Relaxed structures from a DFT study of MoCl adsorbed on Mo(110) precovered with 7.1 N per nm²

They can include metastable forms and reference structures, such as a clean host or a free molecule. Learned potentials proposed many of the starting structures, and made any amorphous part.

A slab (ClMo65N8), relaxed in rev-vdW-DF2 with the first 32 atoms held:
74
Lattice="10.9074 0 0 -3.6358 10.2836 0 0 0 25" pbc="T T F"
Mo 0 0 6
Mo 2.727 0 6
Mo 5.454 0 6
Mo 8.181 0 6
Mo -0.909 2.571 6
Mo 1.818 2.571 6
Mo 4.545 2.571 6
Mo 7.272 2.571 6
Mo -1.818 5.142 6
Mo 0.909 5.142 6
Mo 3.636 5.142 6
Mo 6.363 5.142 6
Mo -2.727 7.713 6
Mo 0 7.713 6
Mo 2.727 7.713 6
Mo 5.454 7.713 6
Mo 0.909 1.285 8.226
Mo 3.636 1.285 8.226
Mo 6.363 1.285 8.226
Mo 9.089 1.285 8.226
Mo 0 3.856 8.226
Mo 2.727 3.856 8.226
Mo 5.454 3.856 8.226
Mo 8.181 3.856 8.226
Mo -0.909 6.427 8.226
Mo 1.818 6.427 8.226
Mo 4.545 6.427 8.226
Mo 7.272 6.427 8.226
Mo -1.818 8.998 8.226
Mo 0.909 8.998 8.226
Mo 3.636 8.998 8.226
Mo 6.363 8.998 8.226
Mo 10.897 0.002 10.387
Mo 3.639 5.126 10.405
Mo 9.079 5.155 10.403
Mo 5.444 7.679 10.435
Mo 1.818 10.278 10.409
Mo 2.698 0.007 10.482
Mo 7.269 2.534 10.452
Mo -0.907 2.575 10.548
Mo 1.818 2.607 10.454
Mo 4.546 2.564 10.464
Mo 6.397 5.135 10.453
Mo 0.888 5.17 10.499
Mo 0 7.749 10.482
Mo 2.736 7.716 10.459
Mo 4.586 10.274 10.461
Mo -2.718 7.711 10.557
Mo 4.623 6.288 12.632
Mo 3.55 8.957 12.642
Mo 6.426 1.144 12.651
Mo 3.699 1.33 12.657
Mo 1.026 1.541 12.702
Mo 8.056 3.54 12.701
Mo 5.401 3.838 12.651
Mo 2.692 3.955 12.738
Mo -0.166 4.055 12.722
Mo 1.937 6.424 12.659
Mo 6.251 8.69 12.699
Mo 0.879 9.146 12.692
Mo -1.973 9.185 12.743
Mo 9.283 1.013 12.755
Mo 7.478 6.18 12.75
Mo -0.712 6.695 12.802
N -1.812 5.125 13.367
N 7.277 10.252 13.426
N 7.822 1.921 13.761
N 4.277 2.804 13.783
N 1.234 3.164 13.775
N 6.017 7.068 13.753
N 2.317 8.108 13.954
N -0.633 8.456 14.022
Mo 0.758 7.48 14.884
Cl 0.739 6.386 16.876

A slab (ClMo65N8), relaxed in rev-vdW-DF2 with the first 32 atoms held:
74
Lattice="10.9074 0 0 -3.6358 10.2836 0 0 0 25" pbc="T T F"
Mo 0 0 6
Mo 2.727 0 6
Mo 5.454 0 6
Mo 8.181 0 6
Mo -0.909 2.571 6
Mo 1.818 2.571 6
Mo 4.545 2.571 6
Mo 7.272 2.571 6
Mo -1.818 5.142 6
Mo 0.909 5.142 6
Mo 3.636 5.142 6
Mo 6.363 5.142 6
Mo -2.727 7.713 6
Mo 0 7.713 6
Mo 2.727 7.713 6
Mo 5.454 7.713 6
Mo 0.909 1.285 8.226
Mo 3.636 1.285 8.226
Mo 6.363 1.285 8.226
Mo 9.089 1.285 8.226
Mo 0 3.856 8.226
Mo 2.727 3.856 8.226
Mo 5.454 3.856 8.226
Mo 8.181 3.856 8.226
Mo -0.909 6.427 8.226
Mo 1.818 6.427 8.226
Mo 4.545 6.427 8.226
Mo 7.272 6.427 8.226
Mo -1.818 8.998 8.226
Mo 0.909 8.998 8.226
Mo 3.636 8.998 8.226
Mo 6.363 8.998 8.226
Mo 0.005 0.003 10.415
Mo 5.451 0.029 10.382
Mo 3.636 5.13 10.411
Mo 9.07 5.14 10.401
Mo -0.012 7.738 10.426
Mo 5.452 7.679 10.445
Mo 2.688 0.033 10.488
Mo 7.261 2.536 10.45
Mo 1.834 2.609 10.471
Mo 4.539 2.596 10.464
Mo 6.393 5.142 10.458
Mo 0.887 5.158 10.49
Mo -2.729 7.719 10.546
Mo 2.749 7.686 10.463
Mo 4.586 10.253 10.488
Mo -0.908 2.565 10.558
Mo 0.957 9.1 12.429
Mo 6.42 1.153 12.64
Mo 5.36 3.827 12.644
Mo 4.594 6.294 12.637
Mo 0.98 1.562 12.711
Mo 8.037 3.544 12.699
Mo 2.667 3.954 12.72
Mo -0.201 4.107 12.736
Mo 1.867 6.465 12.69
Mo -0.759 6.733 12.743
Mo 6.28 8.69 12.704
Mo 3.529 8.944 12.694
Mo 9.281 0.996 12.779
Mo 7.453 6.188 12.751
Mo -1.897 9.202 12.806
Mo 3.671 1.258 12.885
N 9.058 5.141 13.38
N -3.604 10.24 13.455
N 7.824 1.915 13.753
N 4.192 2.864 13.817
N 1.183 3.187 13.761
N 5.972 7.079 13.755
N 2.134 8.122 13.94
N -0.296 9.841 13.972
Mo 0.253 8.049 14.641
Cl -0.341 7.03 16.59

A slab (ClMo65N8), relaxed in rev-vdW-DF2 with the first 32 atoms held:
74
Lattice="10.9074 0 0 -3.6358 10.2836 0 0 0 25" pbc="T T F"
Mo 0 0 6
Mo 2.727 0 6
Mo 5.454 0 6
Mo 8.181 0 6
Mo -0.909 2.571 6
Mo 1.818 2.571 6
Mo 4.545 2.571 6
Mo 7.272 2.571 6
Mo -1.818 5.142 6
Mo 0.909 5.142 6
Mo 3.636 5.142 6
Mo 6.363 5.142 6
Mo -2.727 7.713 6
Mo 0 7.713 6
Mo 2.727 7.713 6
Mo 5.454 7.713 6
Mo 0.909 1.285 8.226
Mo 3.636 1.285 8.226
Mo 6.363 1.285 8.226
Mo 9.089 1.285 8.226
Mo 0 3.856 8.226
Mo 2.727 3.856 8.226
Mo 5.454 3.856 8.226
Mo 8.181 3.856 8.226
Mo -0.909 6.427 8.226
Mo 1.818 6.427 8.226
Mo 4.545 6.427 8.226
Mo 7.272 6.427 8.226
Mo -1.818 8.998 8.226
Mo 0.909 8.998 8.226
Mo 3.636 8.998 8.226
Mo 6.363 8.998 8.226
Mo 0.01 0.008 10.406
Mo 7.294 2.563 10.448
Mo 3.615 5.132 10.419
Mo 6.385 5.149 10.439
Mo 9.089 5.136 10.404
Mo 5.452 7.686 10.448
Mo 1.806 10.244 10.384
Mo 2.702 0.022 10.498
Mo 1.833 2.61 10.473
Mo 4.553 2.56 10.462
Mo 0.884 5.146 10.477
Mo -2.723 7.723 10.541
Mo -0.009 7.743 10.46
Mo 2.729 7.701 10.463
Mo 4.604 10.272 10.458
Mo 9.987 2.578 10.578
Mo 6.408 1.062 12.534
Mo 5.413 3.901 12.587
Mo 3.778 1.338 12.696
Mo 1.017 1.59 12.712
Mo -0.18 4.084 12.742
Mo 7.431 6.199 12.715
Mo 4.586 6.331 12.658
Mo 1.87 6.448 12.658
Mo -0.804 6.712 12.691
Mo 6.249 8.726 12.702
Mo 3.593 8.923 12.677
Mo 0.872 9.076 12.727
Mo 9.202 1.041 12.808
Mo 7.945 3.498 12.829
Mo 2.738 3.936 12.783
Mo -1.986 9.264 12.752
N 9.047 5.098 13.32
N -0.009 0.024 13.416
N 1.217 3.201 13.794
N 6.009 7.09 13.756
N 2.416 7.919 13.791
N -0.597 8.316 13.782
N 7.756 1.911 13.985
N 4.211 2.951 13.968
Mo 5.82 2.099 14.678
Cl 5.676 1.097 16.72
